Relaxed structures: Cmce P(010) on P63/mmc MoSe2(0001)

4 cells of P(010) on 6 of MoSe2(0001), with [100] along [11-20]; the film is strained by +0.7% and −4.1% in the plane and −0.4% along its normal. The learned potential PET-MAD placed the film on the substrate, for up to three pairs of terminations. DFT then relaxed up to 6 Å on each side of the interface, with the rest of the substrate held and the rest of the film rigid, and the same atoms of each slab alone.

The strained slab of Cmce P(010) alone (P80), relaxed in r2SCAN+rVV10:
80
Lattice="3.31 0 0 0 17.1991 0 0 0 38.4" pbc="T T F"
P 0.052 0.528 7.516
P 1.708 3.37 7.512
P 0.053 4.829 7.515
P 1.708 7.669 7.512
P 0.054 9.129 7.516
P 1.709 11.97 7.512
P 0.054 13.429 7.516
P 1.707 16.268 7.512
P 0.051 1.215 9.656
P 1.706 2.682 9.652
P 0.053 5.516 9.656
P 1.708 6.982 9.652
P 0.053 9.815 9.657
P 1.708 11.282 9.652
P 0.054 14.115 9.656
P 1.71 15.581 9.652
P 1.714 0.497 12.831
P 0.059 3.339 12.823
P 1.714 4.797 12.831
P 0.059 7.639 12.823
P 1.714 9.097 12.831
P 0.059 11.939 12.823
P 1.714 13.396 12.831
P 0.059 16.239 12.823
P 1.715 1.189 14.964
P 0.06 2.646 14.955
P 1.715 5.489 14.964
P 0.06 6.945 14.955
P 1.715 9.789 14.964
P 0.06 11.245 14.955
P 1.715 14.089 14.964
P 0.06 15.545 14.955
P 0.059 0.497 18.14
P 1.714 3.339 18.132
P 0.059 4.797 18.14
P 1.714 7.639 18.132
P 0.059 9.097 18.14
P 1.714 11.939 18.132
P 0.059 13.396 18.14
P 1.714 16.239 18.132
P 0.06 1.189 20.274
P 1.716 2.646 20.265
P 0.06 5.489 20.274
P 1.716 6.945 20.265
P 0.06 9.789 20.274
P 1.716 11.245 20.265
P 0.06 14.089 20.274
P 1.716 15.545 20.265
P 1.714 0.497 23.45
P 0.059 3.339 23.442
P 1.714 4.797 23.45
P 0.059 7.639 23.442
P 1.714 9.097 23.45
P 0.059 11.939 23.442
P 1.714 13.396 23.45
P 0.059 16.239 23.442
P 1.715 1.189 25.583
P 0.06 2.646 25.574
P 1.715 5.489 25.583
P 0.06 6.945 25.574
P 1.715 9.789 25.583
P 0.06 11.245 25.574
P 1.715 14.089 25.583
P 0.06 15.545 25.574
P 0.051 0.519 28.738
P 1.706 3.364 28.735
P 0.051 4.819 28.738
P 1.706 7.663 28.735
P 0.051 9.118 28.738
P 1.706 11.963 28.735
P 0.051 13.418 28.738
P 1.706 16.263 28.735
P 0.051 1.216 30.856
P 1.705 2.667 30.85
P 0.051 5.516 30.856
P 1.705 6.966 30.85
P 0.051 9.816 30.856
P 1.705 11.266 30.85
P 0.051 14.116 30.856
P 1.705 15.566 30.85
